Relaxed structures: In0.5Ga0.5As/In0.5Al0.5As0.75P0.25 on InP(001)

Each layer is strained to the substrate's lattice, and an alloy is one quasirandom cell.

A superlattice of the two layers (Al12As43Ga12In24P5), relaxed in r2SCAN:
96
Lattice="8.3226 0 0 0 8.3226 0 0 0 34.7794" pbc="T T T"
Ga 4.197 4.189 0.678
Ga 8.278 4.198 0.675
Ga 4.194 8.287 0.708
In 8.293 8.288 0.714
As 2.078 4.161 1.97
As 2.193 0.004 2.105
As 6.235 4.257 2.097
As 6.131 8.219 2.213
In 2.124 2.127 3.615
In 6.204 2.114 3.626
In 2.116 6.2 3.609
Ga 6.198 6.199 3.608
As 8.212 6.236 5.004
As 0.006 2.075 5.129
As 4.266 6.133 5.129
As 4.162 2.191 5.253
Ga 4.201 4.201 6.65
In 8.287 4.197 6.635
In 4.196 8.286 6.645
In 8.279 8.276 6.639
As 2.184 4.268 8.049
As 6.141 4.165 8.162
As 2.075 8.211 8.162
As 6.238 0.003 8.276
In 2.112 2.112 9.557
Ga 6.203 2.119 9.579
Ga 2.118 6.203 9.553
Ga 6.21 6.21 9.566
As 0.003 6.139 10.866
As 8.218 2.187 10.972
As 4.164 6.237 10.974
As 4.261 2.079 11.077
Ga 4.189 4.191 12.383
Ga 8.287 4.2 12.367
Ga 4.201 8.285 12.389
In 8.289 8.29 12.38
As 2.076 4.163 13.683
As 2.189 0.004 13.774
As 6.239 4.264 13.782
As 6.138 8.219 13.889
In 2.123 2.11 15.309
In 6.209 2.113 15.304
In 2.12 6.218 15.302
Ga 6.201 6.206 15.294
As 8.212 6.251 16.696
As 0.001 2.065 16.819
As 4.273 6.139 16.819
As 4.169 2.178 16.933
Al 4.2 4.192 18.314
In 8.286 4.197 18.31
In 4.229 8.288 18.349
In 8.248 8.281 18.35
As 2.19 4.278 19.722
As 6.132 4.161 19.826
As 2.079 8.222 19.839
P 6.238 0.001 19.932
In 2.126 2.121 21.239
Al 6.21 2.062 21.179
Al 2.119 6.214 21.221
Al 6.214 6.261 21.165
As 8.305 6.135 22.482
As 8.197 2.184 22.599
As 4.191 6.249 22.599
As 4.305 2.073 22.731
Al 4.251 4.206 24.008
Al 8.235 4.199 23.991
Al 4.246 8.277 24.03
In 8.252 8.285 23.999
As 2.075 4.176 25.23
P 6.249 4.288 25.354
As 2.186 8.313 25.35
P 6.142 8.206 25.463
In 2.119 2.117 26.843
In 6.208 2.114 26.762
Al 6.253 6.217 26.795
In 2.069 6.211 26.884
P 8.184 6.247 28.191
As 8.298 2.071 28.31
As 4.298 6.137 28.3
As 4.191 2.18 28.426
Al 4.208 4.201 29.797
In 8.261 4.236 29.759
In 8.229 8.243 29.788
In 4.238 8.281 29.828
As 2.172 4.284 31.164
As 6.133 4.17 31.315
As 2.062 8.212 31.277
P 6.247 8.314 31.411
Al 6.22 2.06 32.648
In 2.103 2.118 32.665
Al 2.108 6.213 32.67
Al 6.214 6.262 32.658
As 8.317 6.149 33.96
As 8.209 2.174 34.069
As 4.167 6.25 34.058
As 4.275 2.067 34.152
